Relaxed crystal structures

Al2SiO5 (Pnma), relaxed in r2SCAN:
{"group": "Pbnm", "cell": {"a": 7.499, "b": 7.68, "c": 5.767}, "sites": [["Al", "4a", 0, 0, 0], ["Al", "4c", 0.1425, 0.3452, 0.25], ["Si", "4c", 0.1536, 0.3403, 0.75], ["O", "4c", 0.3601, 0.4092, 0.75], ["O", "4c", 0.3569, 0.4335, 0.25], ["O", "4c", 0.4769, 0.0018, 0.75], ["O", "8d", 0.1258, 0.2227, 0.5142]]}

SiB2O5 (C2221), relaxed in r2SCAN:
{"group": "C222_1", "cell": {"a": 6.837, "b": 14.738, "c": 4.369}, "sites": [["Si", "4b", 0, 0.0652, -0.25], ["B", "8c", 0.2199, 0.209, 1.0169], ["O", "4a", 0.1032, 0, 0.5], ["O", "8c", 0.165, 0.1271, 0.9099], ["O", "8c", 0.2296, 0.2199, 0.33]]}

BeSi2O5 (Ccc2), relaxed in r2SCAN:
{"group": "Ccc2", "cell": {"a": 5.707, "b": 13.716, "c": 4.724}, "sites": [["Be", "4a", 0, 0, 0], ["Si", "8d", 0.342, 0.1411, 0.1851], ["O", "8d", 0.1405, 0.0615, 0.2499], ["O", "8d", 0.5841, 0.1261, 0.3579], ["O", "4c", 0.25, 0.25, 0.2458]]}

Al2SiO5 (R32), relaxed in r2SCAN:
{"group": "R32", "cell": {"a": 4.729, "c": 25.651}, "sites": [["Al", "6c", 0, 0, 0.0496], ["Al", "6c", 0, 0, 0.2958], ["Si", "6c", 0, 0, 0.4377], ["O", "9d", 0.31, 0, 0], ["O", "18f", 0.0014, 0.6572, 0.0829], ["O", "3b", 0, 0, 0.5]]}

SiB2O5 (P3121), relaxed in r2SCAN:
{"group": "P3_121", "cell": {"a": 4.603, "c": 13.943}, "sites": [["Si", "3a", 0.7854, 0, "1/3"], ["B", "6c", 0.6502, 0.4335, 0.4328], ["O", "6c", 0.8446, 0.7061, 0.3756], ["O", "6c", 0.6527, 0.1414, 0.4194], ["O", "3b", 0.5625, 0, "5/6"]]}

Ga2GeO5 (Pbcm), relaxed in r2SCAN:
{"group": "Pbcm", "cell": {"a": 4.612, "b": 14.187, "c": 6.057}, "sites": [["Ga", "4a", 0, 0, 0], ["Ga", "4d", 0.5085, 0.1357, 0.25], ["Ge", "4d", 0.5154, 0.1336, 0.75], ["O", "4d", 0.1983, 0.0552, 0.25], ["O", "4d", 0.2228, 0.054, 0.75], ["O", "4d", 0.3758, 0.2452, 0.75], ["O", "8e", 0.7189, 0.111, 0.5072]]}

CuGe2O5 (Pmma), relaxed in r2SCAN:
{"group": "Pmma", "cell": {"a": 14.406, "b": 2.972, "c": 4.886}, "sites": [["Cu", "2a", 0, 0, 0], ["Ge", "4j", 0.1401, 0.5, 0.4484], ["O", "4j", 0.0549, 0.5, 0.1978], ["O", "4i", 0.1299, 0, 0.6453], ["O", "2f", 0.25, 0.5, 0.2942]]}

Ga2GeO5 (Pnma), relaxed in r2SCAN:
{"group": "Pbnm", "cell": {"a": 7.858, "b": 7.991, "c": 6.062}, "sites": [["Ga", "4a", 0, 0, 0], ["Ga", "4c", 0.1459, 0.3448, 0.25], ["Ge", "4c", 0.1547, 0.3396, 0.75], ["O", "4c", 0.3669, 0.4094, 0.75], ["O", "4c", 0.3617, 0.4293, 0.25], ["O", "4c", 0.47, 0.0134, 0.75], ["O", "8d", 0.1298, 0.2183, 0.5086]]}

Ga2GeO5 (C2/m), relaxed in r2SCAN:
{"group": "C2/m", "cell": {"a": 12.362, "b": 2.968, "c": 10.106, "beta": 91.85}, "sites": [["Ga", "4i", 0.3243, 0, 0.1043], ["Ga", "4i", 0.063, 0, 0.1657], ["Ge", "4i", 0.7332, 0, 0.3781], ["O", "4i", 0.164, 0, 0.0305], ["O", "4i", 0.4796, 0, 0.146], ["O", "4i", 0.7955, 0, 0.2171], ["O", "4i", 0.1393, 0, 0.325], ["O", "4i", 0.3177, 0, 0.446]]}

Ga2GeO5 (C2/m), relaxed in HSEsol:
{"group": "C2/m", "cell": {"a": 12.285, "b": 2.945, "c": 10.033, "beta": 92.07}, "sites": [["Ga", "4i", 0.3243, 0, 0.1044], ["Ga", "4i", 0.0634, 0, 0.1649], ["Ge", "4i", 0.7338, 0, 0.378], ["O", "4i", 0.1644, 0, 0.0304], ["O", "4i", 0.4799, 0, 0.1452], ["O", "4i", 0.796, 0, 0.2173], ["O", "4i", 0.1405, 0, 0.324], ["O", "4i", 0.3174, 0, 0.4468]]}

Ga2GeO5 (Pnnm), relaxed in r2SCAN:
{"group": "Pnnm", "cell": {"a": 8.121, "b": 8.286, "c": 5.842}, "sites": [["Ga", "4e", 0, 0, 0.2437], ["Ga", "4g", 0.3696, 0.1399, 0.5], ["Ge", "4g", 0.2464, 0.249, 0], ["O", "4g", 0.4259, 0.3633, 0.5], ["O", "4g", 0.4309, 0.362, 0], ["O", "4g", 0.1003, 0.4017, 0], ["O", "8h", 0.229, 0.1268, 0.2439]]}

Ga2GeO5 (P2/m), relaxed in r2SCAN:
{"group": "P2/m", "cell": {"a": 10.153, "b": 2.968, "c": 11.295, "beta": 100.17}, "sites": [["Ga", "2m", 0.3875, 0, 0.33], ["Ga", "2n", 0.2994, 0.5, 0.0843], ["Ga", "2m", 0.609, 0, 0.1534], ["Ga", "2n", 0.0796, 0.5, 0.2638], ["Ge", "1a", 0, 0, 0], ["Ge", "1c", 0, 0, 0.5], ["Ge", "2n", 0.6889, 0.5, 0.4176], ["O", "2m", 0.4244, 0, 0.1522], ["O", "2n", 0.2611, 0.5, 0.2611], ["O", "2n", 0.5068, 0.5, 0.3643], ["O", "2m", 0.1813, 0, 0.0473], ["O", "2m", 0.7062, 0, 0.3085], ["O", "2n", 0.9873, 0.5, 0.1083], ["O", "2n", 0.645, 0.5, 0.0724], ["O", "2m", 0.0294, 0, 0.3387], ["O", "2m", 0.3181, 0, 0.4788], ["O", "2n", 0.8809, 0.5, 0.4644]]}

Ga2GeO5 (P-1), relaxed in r2SCAN:
{"group": "P-1", "cell": {"a": 5.854, "b": 7.45, "c": 8.224, "alpha": 74.03, "beta": 90.01, "gamma": 78.82}, "sites": [["Ga", "2i", 0.042, 0.326, 0.2961], ["Ga", "2i", 0.1386, 0.8996, 0.3864], ["Ga", "2i", 0.3325, 0.1135, 0.082], ["Ga", "2i", 0.45, 0.7045, 0.6986], ["Ge", "2i", 0.2082, 0.7024, 0.0647], ["Ge", "2i", 0.3119, 0.2916, 0.6677], ["O", "2i", 0.0382, 0.2964, 0.0548], ["O", "2i", 0.0645, 0.286, 0.5517], ["O", "2i", 0.1383, 0.8791, 0.63], ["O", "2i", 0.1623, 0.8977, 0.1527], ["O", "2i", 0.2583, 0.4962, 0.2402], ["O", "2i", 0.2563, 0.5037, 0.7317], ["O", "2i", 0.3184, 0.1226, 0.3151], ["O", "2i", 0.3727, 0.1026, 0.856], ["O", "2i", 0.4448, 0.7128, 0.9341], ["O", "2i", 0.4468, 0.7234, 0.4574]]}
